Relaxed structures: I-42m Cu2WS4(001) on I41/a SrWO4(001)

1 cell of Cu2WS4(001) on 1 of SrWO4(001), with [100] along [100]; the film is strained by +0.2% and +0.2% in the plane and +0.0% along its normal. The learned potential PET-MAD placed the film on the substrate, for up to three pairs of terminations. DFT then relaxed up to 6 Å on each side of the interface, with the rest of the substrate held and the rest of the film rigid, and the same atoms of each slab alone.

The interface (8 Cu, 28 O, 16 S, 7 Sr and 11 W atoms), relaxed in r2SCAN+rVV10:
70
Lattice="5.4062 0 0 0 5.4062 0 0 0 53.76" pbc="T T F"
O 4.549 1.18 7.174
O 0.85 4.234 7.173
Sr 2.697 2.704 8.125
W 5.401 0.002 8.174
O 1.288 0.875 9.092
O 4.111 4.533 9.091
O 4.134 1.89 10.079
O 1.267 3.517 10.08
W 5.404 2.703 11.042
Sr 2.701 0 11.054
O 0.777 1.449 12.04
O 4.627 3.958 12.041
O 3.48 1.431 13.04
O 1.926 3.975 13.04
Sr 0 0 14.029
W 2.703 2.703 14.029
O 1.431 1.926 15.017
O 3.975 3.48 15.017
O 3.975 0.777 16.001
O 1.431 4.629 16.001
W 2.703 0 16.99
Sr 0 2.703 16.99
O 1.926 1.272 17.978
O 3.48 4.134 17.978
O 4.629 1.272 18.962
O 0.777 4.134 18.962
W 0 0 19.95
Sr 2.703 2.703 19.95
O 1.272 0.777 20.939
O 4.134 4.629 20.939
O 4.168 1.923 21.936
O 1.241 3.486 21.935
Sr 2.706 0.002 22.901
W 0.002 2.705 22.951
O 0.842 1.444 23.911
O 4.574 3.97 23.911
O 3.611 1.433 24.823
O 1.809 3.984 24.828
W 2.712 2.708 25.736
Sr 0.007 0.006 25.863
O 1.57 1.835 26.763
O 3.857 3.579 26.761
S 4.128 1.292 28.773
S 1.313 4.137 28.773
Cu 0.018 2.714 30.037
W 0.018 0.011 30.064
Cu 2.721 0.011 30.059
S 1.306 1.31 31.342
S 4.136 4.119 31.342
S 4.014 1.428 33.826
S 1.432 4.004 33.823
Cu 2.722 0.012 35.109
Cu 0.017 2.719 35.112
W 2.72 2.716 35.111
S 1.432 1.427 36.397
S 4.006 4.008 36.399
S 4.135 1.3 38.876
S 1.311 4.131 38.879
W 0.017 0.013 40.164
Cu 2.72 0.016 40.165
Cu 0.019 2.715 40.162
S 4.135 4.13 41.449
S 1.303 1.305 41.452
S 4.005 1.433 43.975
S 1.433 4.006 43.981
Cu 2.726 0.014 45.26
Cu 0.017 2.714 45.259
W 2.72 2.719 45.275
S 1.43 1.429 46.558
S 4.011 4.009 46.562

The strained slab of I-42m Cu2WS4(001) alone (8 Cu, 16 S and 4 W atoms), relaxed in r2SCAN+rVV10:
28
Lattice="5.4062 0 0 0 5.4062 0 0 0 32" pbc="T T F"
S 4.141 1.31 7.08
S 1.316 4.136 7.077
W 0.026 0.02 8.364
Cu 2.729 0.025 8.38
Cu 0.031 2.725 8.378
S 1.31 1.306 9.664
S 4.144 4.139 9.658
S 4.02 1.436 12.188
S 1.438 4.011 12.184
Cu 2.727 0.02 13.47
Cu 0.023 2.727 13.474
W 2.726 2.724 13.472
S 1.437 1.435 14.758
S 4.012 4.016 14.761
S 4.141 1.308 17.237
S 1.317 4.139 17.24
W 0.023 0.021 18.525
Cu 2.726 0.024 18.526
Cu 0.024 2.723 18.523
S 1.309 1.313 19.813
S 4.14 4.138 19.811
S 4.011 1.441 22.336
S 1.438 4.014 22.342
Cu 2.731 0.022 23.622
Cu 0.022 2.722 23.62
W 2.726 2.727 23.636
S 1.436 1.437 24.919
S 4.016 4.017 24.923
